Relaxed point defects in AgInHg2S4 (I-42m)

Each is one defect in a periodic cell, named by the atoms that it adds and removes. Nearby atoms may have rearranged, and its site needn't be the most stable one. Unless it was free, the lattice is the bulk crystal's, which may come from another functional.

One Ag vacancy (Ag7Hg16In8S32), relaxed in r2SCAN:
63
Lattice="-11.8205 0 0 0 -11.8205 0 17.7308 17.7308 11.5922" pbc="T T T"
In -8.876 -8.876 0.015
Ag -5.91 -5.91 0
Ag 0 -5.91 0
In -2.945 -2.945 0.015
Ag -5.91 0 0
S -1.441 -1.441 1.271
S 1.441 1.441 1.271
S -7.417 -7.417 1.414
S -1.506 -7.418 1.411
S -4.403 -4.403 1.414
S 1.506 -4.403 1.411
S -7.418 -1.506 1.411
S -4.403 1.506 1.411
Hg -0.063 -2.875 2.817
Hg -2.875 -0.063 2.817
Hg 2.875 0.063 2.817
Hg 0.063 2.875 2.817
Hg -2.937 -5.912 2.907
Hg 2.937 -5.909 2.907
Hg -5.912 -2.937 2.907
Hg -5.909 2.937 2.907
S 4.464 -4.464 4.399
S -1.429 -4.439 4.382
S 1.452 -1.452 4.371
S -4.439 -1.429 4.382
S 4.439 1.429 4.382
S -1.452 1.452 4.371
S 1.429 4.439 4.382
S -4.464 4.464 4.399
Ag 2.947 -2.947 5.794
In 0 0 5.771
In 5.91 0 5.796
Ag -2.947 2.947 5.794
Ag 2.963 2.963 5.798
In 0 5.91 5.796
In 5.91 5.91 5.821
Ag 8.858 8.858 5.798
S 1.446 1.446 7.193
S 7.34 1.471 7.211
S 4.458 4.458 7.221
S 10.349 4.481 7.211
S 1.471 7.34 7.211
S 7.363 7.363 7.221
S 4.481 10.349 7.211
S 10.374 10.374 7.193
Hg 11.822 2.973 8.685
Hg 11.819 8.847 8.685
Hg 2.973 11.822 8.685
Hg 8.847 11.819 8.685
Hg 5.973 3.035 8.776
Hg 8.785 5.847 8.776
Hg 3.035 5.973 8.776
Hg 5.847 8.785 8.776
S 13.328 4.405 10.181
S 10.313 7.416 10.181
S 7.416 10.313 10.181
S 13.327 10.314 10.179
S 4.405 13.328 10.181
S 10.314 13.327 10.179
S 7.351 4.469 10.321
S 4.469 7.351 10.321
In 14.786 8.855 11.577
In 8.855 14.786 11.577
